Relaxed structures: P4/nmm ZrSiS(001) on Fm-3m TaN(100)

4 cells of ZrSiS(001) on 5 of TaN(100), with [010] along [01-3]; the film is strained by −2.1% and −2.1% in the plane and +2.2% along its normal. The learned potential PET-MAD placed the film on the substrate, for up to three pairs of terminations. DFT then relaxed up to 6 Å on each side of the interface, with the rest of the substrate held and the rest of the film rigid, and the same atoms of each slab alone.

The interface (30 N, 16 S, 16 Si, 30 Ta and 16 Zr atoms), relaxed in r2SCAN+rVV10:
108
Lattice="3.1032 6.2063 0 -6.2063 3.1032 0 0 0 43.2" pbc="T T F"
N -3.381 3.003 7.365
N -0.277 3.003 7.365
N -3.381 6.106 7.365
N -0.277 6.106 7.365
N 2.826 6.106 7.365
Ta -1.831 1.448 7.726
Ta -4.934 4.551 7.726
Ta -1.831 4.551 7.726
Ta 1.272 4.551 7.726
Ta -1.831 7.654 7.726
Ta -3.341 3.025 9.651
Ta -0.238 3.025 9.651
Ta -3.341 6.128 9.651
Ta -0.238 6.128 9.651
Ta 2.865 6.128 9.651
N -1.789 1.476 9.902
N -4.892 4.58 9.902
N -1.789 4.58 9.902
N 1.314 4.58 9.902
N -1.789 7.683 9.902
N -3.404 3.011 11.906
N -0.301 3.011 11.906
N -3.404 6.114 11.906
N -0.301 6.114 11.906
N 2.802 6.114 11.906
Ta -1.844 1.462 12.117
Ta -4.947 4.565 12.117
Ta -1.844 4.565 12.117
Ta 1.259 4.565 12.117
Ta -1.844 7.668 12.117
Ta -0.001 0.099 14.093
Ta -3.103 3.249 14.116
Ta -0.025 3.243 14.1
Ta -3.102 6.308 14.14
Ta -0.012 6.311 14.1
N -1.58 1.659 14.358
N -4.689 4.773 14.404
N 1.542 4.757 14.384
N -1.549 7.88 14.368
N -1.56 4.771 14.466
N 2.977 6.152 16.322
N -0.086 6.398 16.338
N -3.097 3.147 16.407
N -0.045 3.175 16.39
N -3.246 6.272 16.38
Ta -1.478 1.572 16.567
Ta -4.783 4.611 16.605
Ta 1.318 4.754 16.578
Ta -1.67 7.828 16.566
Ta -1.6 4.771 16.698
Ta -6.137 3.219 18.587
N 1.638 4.685 18.648
Ta 0.009 6.133 18.626
Ta -2.964 6.336 18.631
N -1.694 1.577 18.666
Ta -0.169 3.073 18.679
Ta -3.264 3.344 18.655
N -1.455 7.88 18.725
N -4.701 4.918 18.775
N -1.587 4.675 18.988
S -0.724 2.419 21.218
S -3.879 3.81 21.239
S 0.658 5.566 21.195
S -2.479 6.958 21.218
Zr -0.061 0.035 22.185
Zr -3.159 1.58 22.256
Zr 1.495 3.139 22.255
Zr -1.607 4.688 22.264
Si -1.6 0.81 24.407
Si 0.723 1.578 24.41
Si -4.717 2.36 24.411
Si -2.378 3.134 24.42
Si -0.052 3.917 24.419
Si 2.27 4.695 24.408
Si -3.16 5.46 24.419
Si -0.833 6.242 24.42
Zr -0.83 2.361 26.62
Zr -3.933 3.913 26.62
Zr 0.722 5.464 26.62
Zr -2.381 7.016 26.62
S -0.055 0.034 27.545
S -3.158 1.586 27.545
S 1.497 3.137 27.545
S -1.606 4.689 27.545
S -0.828 2.362 29.587
S -3.931 3.913 29.587
S 0.723 5.465 29.587
S -2.38 7.016 29.587
Zr -0.052 0.033 30.514
Zr -3.155 1.585 30.514
Zr 1.499 3.137 30.514
Zr -1.604 4.688 30.514
Si -1.605 0.811 32.689
Si 0.723 1.587 32.689
Si -4.708 2.363 32.689
Si -2.38 3.139 32.689
Si -0.053 3.915 32.689
Si 2.274 4.69 32.689
Si -3.156 5.466 32.689
Si -0.829 6.242 32.689
Zr -0.829 2.366 34.864
Zr -3.932 3.918 34.864
Zr 0.723 5.469 34.864
Zr -2.38 7.021 34.864
S -0.054 0.039 35.859
S -3.157 1.59 35.859
S 1.498 3.142 35.859
S -1.605 4.694 35.859

The strained slab of P4/nmm ZrSiS(001) alone (16 S, 16 Si and 16 Zr atoms), relaxed in r2SCAN+rVV10:
48
Lattice="3.1032 6.2063 0 -6.2063 3.1032 0 0 0 28" pbc="T T F"
S -0.953 2.269 6.666
S -4.056 3.821 6.666
S 0.598 5.373 6.666
S -2.505 6.924 6.666
Zr 1.374 3.045 7.662
Zr -1.729 4.597 7.662
Zr 2.926 6.148 7.662
Zr -0.177 7.7 7.662
Si 0.599 1.494 9.853
Si -2.505 3.045 9.853
Si -0.177 3.821 9.853
Si 2.15 4.597 9.853
Si -3.28 5.372 9.853
Si -0.953 6.148 9.853
Si 1.374 6.924 9.853
Si -1.729 8.476 9.853
Zr -0.953 2.269 12.057
Zr -4.056 3.821 12.057
Zr 0.599 5.372 12.057
Zr -2.505 6.924 12.057
S 1.374 3.045 12.982
S -1.729 4.597 12.982
S 2.925 6.148 12.982
S -0.178 7.7 12.982
S -0.951 2.269 15.025
S -4.054 3.821 15.025
S 0.6 5.372 15.025
S -2.503 6.924 15.025
Zr 1.376 3.044 15.951
Zr -1.727 4.596 15.951
Zr 2.928 6.148 15.951
Zr -0.175 7.699 15.951
Si 0.6 1.495 18.127
Si -2.503 3.047 18.127
Si -0.176 3.822 18.127
Si 2.151 4.598 18.127
Si -3.279 5.374 18.127
Si -0.952 6.15 18.127
Si 1.375 6.926 18.127
Si -1.728 8.477 18.127
Zr -0.952 2.274 20.302
Zr -4.055 3.825 20.302
Zr 0.6 5.377 20.302
Zr -2.503 6.929 20.302
S 1.375 3.05 21.297
S -1.729 4.601 21.297
S 2.926 6.153 21.297
S -0.177 7.705 21.297
